Relaxed structures: InAs0.9375Sb0.0625/In0.5Al0.5As0.875Sb0.125 on InAs(001)

Each layer is strained to the substrate's lattice, and an alloy is one quasirandom cell.

Bulk In0.5Al0.5As0.875Sb0.125, strained in its (001) plane (8 Al, 14 As, 8 In and 2 Sb atoms), relaxed in r2SCAN+rVV10:
32
Lattice="8.6069 0 0 0 8.6069 0 0 0 11.5037" pbc="T T T"
Al 4.173 4.343 0.593
Al 0.144 4.453 0.657
In 0.024 8.481 0.737
Al 4.26 8.563 0.682
Sb 6.449 4.317 1.96
As 2.176 4.441 2.079
As 6.324 8.588 2.069
As 2.272 8.491 2.176
In 2.184 2.184 3.55
In 6.418 2.101 3.625
Al 2.196 6.441 3.569
In 6.402 6.499 3.651
As 0.122 6.47 4.948
As 0.016 2.133 5.062
As 4.167 6.35 5.059
As 4.284 2.245 5.172
In 0.039 4.336 6.521
Al 4.271 4.347 6.508
In 4.261 8.553 6.518
In 0.057 8.569 6.55
As 6.336 4.43 7.884
As 2.283 4.317 7.998
As 6.444 8.486 7.996
As 2.179 8.587 8.108
Al 2.285 2.16 9.3
In 6.324 2.184 9.328
Al 2.195 6.439 9.369
Al 6.413 6.424 9.371
As 0.016 6.37 10.627
Sb 0.108 2.234 10.757
As 4.287 6.47 10.755
As 4.17 2.134 10.877

A superlattice of the two layers (12 Al, 44 As, 36 In and 4 Sb atoms), relaxed in r2SCAN:
96
Lattice="8.6069 0 0 0 8.6069 0 0 0 35.7028" pbc="T T T"
In 0.018 4.33 0.746
In 4.28 4.318 0.809
In 0.045 8.585 0.788
In 4.257 8.605 0.813
As 2.134 4.308 2.33
As 6.466 4.326 2.281
As 6.458 8.588 2.276
As 2.144 8.605 2.37
In 6.448 2.152 3.791
In 6.457 6.459 3.841
In 2.153 2.163 3.855
In 2.146 6.446 3.873
As 8.588 2.155 5.329
As 4.317 2.156 5.363
As 4.31 6.453 5.383
As 8.597 6.454 5.387
In 4.306 0.005 6.904
In 8.601 0.029 6.873
In 4.308 4.3 6.91
In 8.6 4.277 6.878
As 2.132 0.025 8.414
As 6.472 0.024 8.418
As 2.133 4.279 8.419
As 6.471 4.28 8.423
In 2.061 6.458 9.905
In 6.546 6.456 9.899
In 2.145 2.149 9.992
In 6.461 2.151 9.987
As 4.308 2.144 11.516
As 8.602 2.154 11.53
Sb 4.31 6.46 11.526
As 8.601 6.453 11.534
In 8.588 0.006 13.066
In 4.309 4.207 13.131
In 8.603 4.297 13.075
In 4.327 0.094 13.153
As 2.133 0.022 14.597
As 2.147 4.278 14.617
As 6.461 4.271 14.642
As 6.48 0.033 14.678
In 6.432 6.439 16.149
In 2.177 6.467 16.094
In 2.146 2.135 16.151
In 6.461 2.17 16.241
As 0.029 6.381 17.62
As 0.046 2.224 17.716
As 4.278 6.478 17.705
As 4.258 2.129 17.75
Al 0.14 4.332 18.991
Al 4.184 4.321 18.984
In 0.026 8.575 19.125
Al 4.277 8.59 19.084
Sb 6.464 4.299 20.338
As 2.164 4.399 20.436
As 6.334 -0.001 20.469
As 2.276 8.515 20.556
Al 2.186 6.429 21.915
In 6.414 2.109 22.033
In 2.192 2.183 21.957
In 6.424 6.492 22.016
As 0.134 6.467 23.33
As 4.169 6.345 23.409
As 0.019 2.132 23.461
As 4.285 2.244 23.578
In 0.043 4.339 24.911
Al 4.27 4.357 24.888
In 4.262 8.539 24.9
In 0.06 8.563 24.94
As 6.333 4.433 26.267
As 2.288 4.321 26.385
As 6.444 8.482 26.387
As 2.183 8.585 26.501
Al 2.288 2.164 27.691
In 6.322 2.188 27.718
Al 2.197 6.435 27.761
Al 6.41 6.419 27.76
As 0.015 6.357 29.009
Sb 0.11 2.248 29.15
As 4.286 6.466 29.149
As 4.169 2.138 29.275
Al 4.171 4.348 30.505
Al 0.143 4.462 30.571
In 0.022 8.475 30.603
Al 4.257 8.561 30.577
Sb 6.445 4.327 31.881
As 6.335 8.579 31.94
As 2.176 4.453 32.001
As 2.254 8.479 32.056
In 2.16 2.166 33.428
In 6.437 2.079 33.506
Al 2.187 6.462 33.499
In 6.398 6.521 33.564
As 0.108 6.478 34.89
As 0.017 2.134 34.973
As 4.277 2.154 35.006
As 4.171 6.463 34.982
